Relaxed structures: amorphous Si77Ca9B8Zr6 oxynitride with 77% N

A learned potential made each cell by melting and quenching, and DFT then relaxed it at 0 K.

A cell of the glass, with its volume free (B3Ca4N45O13Si33Zr3), relaxed in r2SCAN+rVV10:
101
Lattice="10.5871 0 0 0 10.5871 0 0 0 10.5871" pbc="T T T"
O 1.878 1.92 0.223
Si 9.016 2.002 0.315
N 4.789 5.818 0.441
N 7.742 9.747 0.522
Si 0.907 0.53 0.574
B 5.676 4.628 0.593
Si 7.101 8.124 0.654
Si 9.554 6.124 0.777
B 2.529 8.73 0.873
N 8.059 6.786 1.018
N 10.486 4.483 1.083
N 5.705 1.566 1.153
N 9.902 0.83 1.292
N 1.867 9.956 1.323
N 8.319 2.729 1.616
O 2.433 5.351 1.678
Si 3.744 6.31 1.706
N 3.43 8.011 1.8
Ca 3.532 1.877 1.929
Si 8.654 10.242 1.891
N 5.943 4.192 1.987
N 0.139 6.774 2.028
Si 6.712 2.603 2.11
N 6.11 8.449 2.162
Si 0.914 5.255 2.256
O 9.341 8.844 2.285
Zr 10.214 2.63 2.845
Si 4.521 8.94 2.776
N 1.351 1.518 2.947
Ca 7.054 6.307 3.012
Si 1.78 10.46 2.965
O 4.426 6.014 3.172
Si 10.412 8.012 3.153
N 7.678 10.51 3.334
Si 4.968 4.485 3.391
N 3.459 10.33 3.387
O 3.923 3.327 3.538
N 0.695 4.37 3.681
N 0.769 9.311 3.738
O 8.455 4.699 3.773
Si 6.801 9.047 3.767
N 6.857 2.438 3.921
N 5.2 9.001 4.397
Si 7.773 1.126 4.565
N 9.427 1.734 4.636
O 10.088 7.142 4.648
N 7.673 7.934 4.606
Si 7.339 3.896 4.709
O 5.971 4.805 4.665
Ca 2.353 2.957 4.904
Si 3.863 9.824 5.032
Zr 9.989 4.925 5.243
Si 0.877 9.616 5.408
N 2.51 8.84 5.576
Si 8.905 7.92 5.679
N 1.314 0.685 5.773
Si 10.504 1.783 5.964
O 8.2 3.994 6.073
N 9.819 9.362 6.071
N 7.287 0.485 6.166
N 0.422 3.348 6.318
N 4.157 0.348 6.419
N 2.754 4.643 6.477
B 2.696 8.497 6.974
Si 8.748 10.428 6.992
Si 2.485 0.482 7.112
N 0.157 5.771 7.083
Si 3.666 5.818 7.123
Si 5.764 0.099 7.21
Si 1.281 4.489 7.314
N 8.422 7.238 7.293
O 5.949 8.996 7.256
N 9.693 1.208 7.381
O 5.903 3.129 7.445
N 3.345 7.383 7.499
N 2.156 9.549 7.812
Ca 7.993 3.122 8.084
Si 7.202 8.283 8.123
N 1.838 1.673 8.153
Si 9.886 6.689 8.203
N 4.811 5.515 8.277
N 8.161 9.689 8.4
Si 5.205 3.923 8.634
Si 0.187 1.321 8.687
O 0.079 8.014 8.731
N 5.843 0.596 8.969
N 1.576 4.179 9.056
Si 1.26 9.031 9.149
Si 2.434 2.681 9.384
N 4.076 2.787 9.467
Zr 4.383 7.239 9.476
N 9.765 5.704 9.64
N 6.382 7.978 9.633
N 0.446 10.505 9.644
Si 7.33 10.51 9.648
N 10.095 2.653 9.694
O 8.016 1.403 9.784
Si 0.118 4.27 9.971
Si 5.522 2.01 10.124
N 6.22 3.789 10.052
N 2.442 8.252 10.138

A cell of the glass, with its volume free (B4Ca4N44O14Si33Zr2), relaxed in r2SCAN+rVV10:
101
Lattice="10.6668 0 0 0 10.6668 0 0 0 10.6668" pbc="T T T"
Si 8.753 4.78 0.042
N 0.762 2.135 0.236
Si 3.867 6.409 0.228
N 5.99 10.469 0.167
N 2.206 6.707 0.299
Si 4.064 3.868 0.437
N 4.855 7.747 0.499
N 10.193 5.498 0.672
Si 5.358 1.188 1.022
O 2.697 3.489 1.122
Zr 10.153 0.064 1.207
O 4.624 5.17 1.297
N 8.553 9.403 1.261
N 8.369 4.205 1.621
Si 1.504 2.571 1.824
Ca 2.969 8.766 1.873
O 1.562 0.808 1.987
N 6.473 2.029 2.086
Si 9.959 4.788 2.195
N 4.27 0.642 2.287
N 9.177 1.514 2.364
Si 7.999 2.757 2.435
N 0.478 3.701 2.642
Ca 5.912 6.493 2.745
Si 8.261 9.064 2.845
Si 2.77 0.825 3.188
N 8.137 7.437 3.173
O 3.629 7.259 3.357
B 9.407 0.779 3.517
N 2.363 2.447 3.535
O 9.902 5.721 3.515
N 9.725 9.949 3.489
N 6.864 9.856 3.554
Zr 5.726 0.99 3.768
B 9.063 6.727 3.908
N 2.528 10.029 3.963
N 8.23 3.206 4.112
Si 1.45 3.774 4.082
O 2.036 5.315 4.331
Si 2.934 6.643 4.669
N 6.388 5.183 4.819
N 9.28 1.124 4.953
B 8.226 2.061 5.02
O 4.216 1.505 5.125
Si 6.789 9.267 5.136
Si 9.698 10.151 5.224
O 9.305 6.929 5.299
Si 7.338 3.979 5.36
Si 2.063 9.456 5.429
O 0.738 3.517 5.526
N 6.911 2.232 5.743
O 4.122 6.227 5.676
N 6.538 7.706 5.748
N 2.036 7.761 5.73
O 5.705 10.3 5.728
Si 5.683 6.219 5.925
N 8.365 9.386 5.916
O 0.535 10.088 5.857
Si 8.219 7.741 6.224
Si 4.446 0.457 6.322
Ca 1.417 1.652 6.345
Ca 0.096 5.457 6.366
N 3.076 10.234 6.664
N 8.337 4.381 6.951
B 2.072 7.406 7.2
Si 6.602 1.802 7.415
N 5.874 5.694 7.576
N 2.202 6.072 7.564
N 8.444 7.066 7.701
N 5.121 1.076 7.767
N 8.26 1.528 7.811
N 3.615 3.372 8.018
Si 7.563 5.643 7.971
N 1.847 8.547 8.224
O 9.936 9.783 8.229
Si 8.233 3.205 8.262
Si 5.126 4.351 8.345
Si 3.1 9.723 8.328
N 0.27 1.632 8.541
N 6.469 3.24 8.452
Si 2.58 4.807 8.549
Si 9.443 0.642 8.675
O 4.519 9.097 8.834
Si 4.085 1.879 8.923
N 2.886 0.652 9.146
Si 0.416 8.904 9.111
N 1.07 4.546 9.325
Si 8.516 7.444 9.386
Si 0.173 3.095 9.602
N 9.19 3.532 9.602
N 10.302 7.464 9.634
N 4.036 5.058 9.667
N 7.838 5.82 9.714
N 7.294 8.656 9.681
Si 1.328 0.874 9.818
Si 5.564 8.876 10.118
N 8.846 0.535 10.232
Si 0.734 6.159 10.342
N 0.873 9.997 10.351
N 4.696 2.356 10.516
Si 7.682 10.054 10.657

A cell of the glass, with its volume free (B3Ca4N45O13Si33Zr3), relaxed in r2SCAN+rVV10:
101
Lattice="10.6725 0 0 0 10.6725 0 0 0 10.6725" pbc="T T T"
B 1.178 2.864 0.098
N 6.506 3.923 0.104
N 7.514 7.11 0.236
N 4.28 5.498 0.351
O 9.908 5.926 0.396
Si 3.395 1.543 0.71
N 8.025 1.594 0.655
N 10.54 2.843 0.741
Si 7.281 8.693 0.707
Si 3.055 4.553 0.83
Si 0.803 6.333 0.813
N 5.712 9.537 0.935
O 1.025 10.225 1.18
O 3.556 3.021 1.463
Ca 7.509 5.287 1.664
O 1.095 7.672 1.688
N 1.74 5.232 1.815
N 8.307 9.315 1.917
O 3.841 0.629 2.106
Zr 8.031 0.545 2.415
Si 9.965 2.88 2.4
Si 5.068 10.007 2.449
Si 0.501 0.012 2.644
O 8.512 3.522 2.751
N 9.987 1.207 2.92
Si 0.621 7.716 3.238
Ca 5.089 3.391 3.336
Si 1.597 4.499 3.293
O 0.032 9.291 3.341
N 6.174 0.255 3.352
N 9.907 6.74 3.426
N 0.282 3.548 3.631
O 6.201 5.269 3.65
N 3.831 9.438 3.63
Si 3.251 0.381 3.735
N 1.651 0.699 3.709
Zr 8.692 8.33 3.82
N 3.031 4.331 4.078
N 6.798 7.855 4.456
N 1.702 7.681 4.622
O 3.945 1.525 4.655
Ca 9.012 4.842 4.745
Si 6.028 6.357 4.823
Si 6.698 0.26 5.005
Si 3.273 8.367 4.98
N 8.397 10.524 4.955
Zr 0.521 1.752 5.058
B 2.979 3.737 5.344
B 5.758 8.434 5.26
N 4.666 7.389 5.352
N 6.404 1.817 5.631
N 9.7 8.218 5.731
O 0.398 5.688 5.892
Si 0.484 7.361 5.915
N 5.764 9.736 5.897
Si 4.796 2.045 6.024
N 1.704 3.197 5.955
N 4.265 3.677 6.124
O 6.925 5.678 6.088
Si 9.432 9.825 6.205
N 3.07 9.514 6.375
N 0.304 0.002 6.463
O 9.068 3.63 6.695
Si 1.205 4.572 6.842
Si 4.532 10.109 7.105
Ca 7.997 1.717 7.286
Si 1.537 9.658 7.254
N 4.246 1.125 7.357
N 1.102 7.963 7.369
Si 4.188 4.497 7.66
N 2.604 5.184 7.694
Si 6.96 6.07 7.721
O 7.054 7.681 7.659
N 8.471 10.002 7.674
Si 9.292 4.211 8.233
Si 6.984 9.168 8.189
N 0.286 4.486 8.277
N 5.52 5.432 8.337
N 5.375 9.622 8.532
N 8.432 5.68 8.603
Si 4.737 1.803 8.874
N 4.347 3.41 8.989
Si 1.627 5.147 9.132
Si 0.853 8.039 9.053
N 1.588 9.668 9.077
N 6.416 1.424 9.155
N 8.74 2.91 9.248
Si 9.131 9.79 9.299
N 9.846 8.217 9.536
N 10.104 0.432 9.853
Si 5.251 4.666 9.947
N 1.444 6.671 9.907
N 7.493 9.612 9.878
Si 8.881 6.761 9.993
Si 5.778 10.496 10.034
Si 7.216 2.574 10.163
Si 1.064 0.099 10.296
N 4.348 0.815 10.256
N 1.904 4.022 10.34
Si 9.458 1.908 10.456
N 1.878 1.588 10.604

A cell of the glass, with its volume free (B4Ca3N44O13Si33Zr2), relaxed in r2SCAN+rVV10:
99
Lattice="10.3602 0 0 0 10.3602 0 0 0 10.3602" pbc="T T T"
Si 0.396 0.775 0.138
N 3.231 3.068 0.065
N 2.511 5.757 0.15
N 0.261 2.464 0.354
N 0.066 5.148 0.408
N 6.152 7.468 0.504
Si 2.736 7.394 0.586
B 3.162 1.626 0.743
Si 9.531 3.676 0.651
N 4.278 0.601 0.754
Si 7.887 6.819 0.766
Si 3.409 4.487 1.018
N 8.988 8.067 1.216
N 5.025 4.559 1.331
B 10.285 8.53 1.426
N 1.239 7.66 1.534
Ca 7.81 10.038 1.497
N 0.267 10.11 1.548
Si 0.997 5.711 1.761
N 3.71 7.542 1.949
N 2.468 1.741 2.017
N 7.639 5.586 2.012
Si 5.378 7.669 2.082
O 9.123 3.517 2.229
N 2.183 4.527 2.346
Si 4.359 0.08 2.401
Si 6.067 4.976 2.563
Si 1.439 0.559 2.701
N 5.775 9.278 2.726
Si 8.858 4.937 3.022
Si 2.486 8.132 2.962
Si 2.083 2.957 3.113
N 10.285 5.816 3.082
N 2.75 9.806 3.067
O 4.992 1.241 3.355
N 5.578 6.476 3.35
N 0.798 1.895 3.711
N 6.143 3.771 3.784
O 10.163 8.388 3.932
Si 4.975 2.622 4.19
O 3.374 3.153 4.176
N 2.122 7.123 4.196
Si 0.496 6.907 4.272
Si 6.625 9.164 4.311
Ca 3.63 5.463 4.533
N 7.685 7.683 4.518
O 8.626 4.626 4.652
N 7.982 10.135 4.769
Si 6.226 6.899 4.908
Si 8.981 8.69 5.032
Si 10.319 2.066 5.228
N 5.443 8.462 5.32
N 8.644 2.043 5.616
O 0.029 6.249 5.692
N 5.347 2.348 5.826
N 0.618 3.595 5.822
B 8.078 0.756 5.913
Zr 7.056 3.653 5.93
N 5.856 5.623 5.917
O 0.591 0.739 5.966
Si 9.741 4.796 5.956
O 9.949 8.636 6.336
N 3.599 -0.001 6.424
O 3.295 7.644 6.58
Si 4.404 8.845 6.569
Si 1.927 0.417 6.802
O 2.824 5.025 6.758
Si 4.279 1.584 6.869
Si 1.865 3.653 7.016
N 2.622 2.115 7.09
N 8.76 4.599 7.247
N 7.684 0.274 7.264
Si 5.925 5.79 7.597
Si 2.978 6.473 7.643
O 7.061 7.091 7.767
Si 0.374 8.33 7.793
N 1.57 9.55 7.934
N 5.262 9.006 8.134
N 6.414 4.264 8.172
Si 6.281 0.099 8.323
N 1.317 6.794 8.302
N 5.043 1.269 8.355
N 4.546 6.346 8.453
N 1.291 3.962 8.608
B 8.19 7.218 8.584
N 9.146 8.33 8.604
Si 7.991 4.633 8.737
Si 8.534 9.967 8.684
Zr 3.475 10.185 9.155
O 9.806 0.421 9.263
Si 1.115 5.468 9.426
Si 5.096 7.73 9.387
N 8.244 6.147 9.561
N 7.207 10.239 9.717
Si 1.688 2.75 9.761
N 3.53 8.298 9.832
N 2 1.053 9.915
Ca 5.666 2.857 10.012
O 8.256 3.542 9.978

A cell of the glass, with its volume free (B3Ca4N45O13Si33Zr3), relaxed in r2SCAN+rVV10:
101
Lattice="10.5323 0 0 0 10.5323 0 0 0 10.5323" pbc="T T T"
N 8.17 0.084 0.02
O 3.138 3.041 0.248
Ca 4.531 6.411 0.221
O 0.521 3.467 0.392
Si 5.038 0.879 0.666
Ca 1.156 7.034 0.752
Si 2.148 10.017 0.842
N 1.106 1.029 1.043
Si 7.12 4.744 0.977
N 3.376 8.481 1.087
N 8.674 3.962 1.183
O 5.484 4.307 1.337
Si 7.177 7.52 1.449
Si 4.071 3.433 1.532
N 5.935 10.218 1.597
Si 7.745 10.309 1.601
Si 4.828 8.937 1.935
N 4.693 1.924 2.096
N 7.57 5.991 2.075
N 5.617 7.476 2.14
N 8.23 8.731 2.053
O 3.07 4.488 2.277
Si 0.041 1.4 2.387
N 1.575 9.238 2.352
B 2.754 8.288 2.543
N 8.709 0.83 2.598
Si 9.579 4.309 2.652
N 0.259 5.595 2.678
Si 1.921 5.282 3.131
N 10.377 2.921 3.191
N 2.495 6.899 3.223
N 3.928 8.961 3.384
Si 8.705 8.754 3.69
N 0.908 0.924 3.846
Si 4.993 1.839 3.832
Si 7.658 5.9 3.828
O 8.517 4.517 3.925
Si 1.092 9.811 3.919
Si 8.024 0.913 4.202
Zr 4.556 6.982 4.189
O 4.399 3.302 4.279
N 8.626 7.192 4.299
N 10.241 8.975 4.293
Zr 0.158 6.96 4.518
O 7.674 9.817 4.503
N 6.613 1.842 4.565
Si 0.086 2.143 4.744
N 1.891 4.561 4.696
N 4.082 0.743 4.826
N 6.371 6.116 4.889
Si 3.799 9.606 4.919
O 9.236 1.328 5.213
N 2.109 9.39 5.267
Si 3.438 4.042 5.393
N 4.063 5.554 5.761
N 4.711 8.467 5.837
Si 0.873 4.594 6.095
N 10.327 5.866 6.242
Si 6.503 2.323 6.294
N 0.485 2.893 6.259
Si 5.655 5.483 6.341
Ca 7.325 8.149 6.254
Si 3.862 1.219 6.489
N 3.201 2.776 6.579
B 1.82 9.829 6.609
N 6.2 3.956 6.751
N 5.443 1.178 7.106
O 7.886 2.189 7.12
N 2.808 0.083 7.322
O 0.618 9.46 7.251
Si 4.507 7.987 7.487
Si 1.805 2.964 7.587
N 1.792 4.707 7.576
Ca 9.712 1.127 7.774
N 8.243 6.541 7.83
N 5.685 6.731 7.753
O 3.012 7.349 7.783
Si 9.816 5.973 7.953
N 7.382 9.817 8.061
Zr 7.651 3.903 8.317
Si 5.924 0.105 8.369
Si 2.099 6.137 8.465
N 4.685 9.347 8.596
N 0.563 6.961 8.659
Si 0.537 8.677 8.714
N 9.612 4.51 8.841
N 1.366 2.012 8.854
Si 7.012 6.626 8.967
Si 3.169 10.102 9.025
O 9.612 8.951 9.296
Si 8.033 9.259 9.51
N 8.421 2.394 9.669
N 1.731 9.363 9.703
N 6.073 1.237 9.82
N 6.765 5.18 9.883
B 7.572 1.316 10.033
O 2.601 5.883 9.972
N 7.219 7.839 10.221
Si 9.556 3.556 10.275
N 3.515 0.388 10.528
Si 1.646 2.314 10.486

A cell of the glass, with its volume free (B4Ca4N44O14Si33Zr2), relaxed in r2SCAN+rVV10:
101
Lattice="10.552 0 0 0 10.552 0 0 0 10.552" pbc="T T T"
Si 3.428 8.588 0.011
Si 9.484 9.587 0.08
N 3.154 10.288 0.105
N 6.129 3.701 0.375
N 8.885 0.616 0.454
Si 0.745 7.565 0.501
N 7.587 5.623 0.637
N 4.109 2.398 0.825
N 4.542 5.392 0.844
Si 7.703 3.871 0.883
N 10.237 6.251 0.917
N 2.359 7.435 0.851
N 4.679 8.129 1.07
O 0.037 8.957 1.112
Si 3.61 0.864 1.42
N 1.275 4.013 1.406
Si 5.762 9.366 1.508
Si 1.152 2.341 1.558
Si 4.818 3.784 1.581
Si 3.802 6.758 1.553
Si 8.861 1.381 2.014
N 7.918 2.839 2.2
Si 0.271 5.077 2.19
N 4.844 0.058 2.319
N 2.24 1.233 2.345
O 10.344 1.894 2.312
O 7.005 8.848 2.341
Ca 8.236 7.169 2.649
N 3.671 6.386 3.136
N 9.463 4.488 3.267
B 8.432 3.51 3.401
N 5.089 3.899 3.375
N 8.578 0.507 3.465
N 0.77 6.096 3.512
Si 4.835 0.116 4.01
Si 1.946 1.197 4.046
Si 4.51 5.39 4.226
Si 2.317 6.626 4.153
O 1.451 2.634 4.427
O 3.397 0.591 4.643
Si 5.956 3.014 4.614
Si 10.147 5.407 4.623
N 6.066 6.299 4.57
Si 9.647 10.338 4.605
N 5.947 1.267 4.669
Si 7.661 1.257 4.728
N 7.764 3.038 4.657
N 2.317 8.184 4.708
N 9.941 8.648 4.723
O 5.035 9.181 4.658
N 0.78 0.108 4.807
N 8.649 6.316 4.947
N 3.068 5.398 5.218
B 7.28 5.905 5.342
Si 1.022 8.954 5.294
Si 5.782 7.878 5.388
N 7.314 8.556 5.647
Si 8.847 7.811 5.713
N 8.562 0.413 5.957
Ca 10.533 2.538 6.044
O 5.431 3.701 6.039
N 0.306 4.884 6.006
Si 1.96 4.929 6.438
Ca 3.56 9.488 6.506
O 7.209 5.473 6.626
O 2.212 3.308 6.799
N 4.896 7.597 6.753
Si 7.864 9.639 6.893
N 1.292 8.742 7.101
O 2.453 0.974 7.327
N 9.115 8.468 7.301
Si 6.2 4.435 7.35
B 2.634 2.317 7.568
N 2.134 5.777 7.89
Si 1.971 7.378 8.222
Si 10.498 8.849 8.176
N 7.074 3.382 8.315
Si 4.802 6.935 8.258
N 6.947 9.739 8.284
N 9.846 2.526 8.352
N 5.1 5.097 8.545
O 5.306 0.968 8.809
Si 8.669 3.685 8.77
O 3 2.588 8.886
N 3.475 7.977 8.923
O 9.167 5.331 8.997
N 10.308 10.278 9.172
B 6.117 10.512 9.204
Zr 1.909 0.531 9.304
N 0.67 7.768 9.327
Zr 5.027 2.805 9.419
N 6.118 7.106 9.409
Ca 1.209 4.231 9.563
Si 6.994 8.538 9.59
Si 9.871 1.476 9.728
N 8.55 8.122 10.214
Si 5.931 5.557 10.286
Si 8.918 6.336 10.326
O 8.83 3.289 10.416
N 0.872 1.801 10.456
N 6.229 9.842 10.468
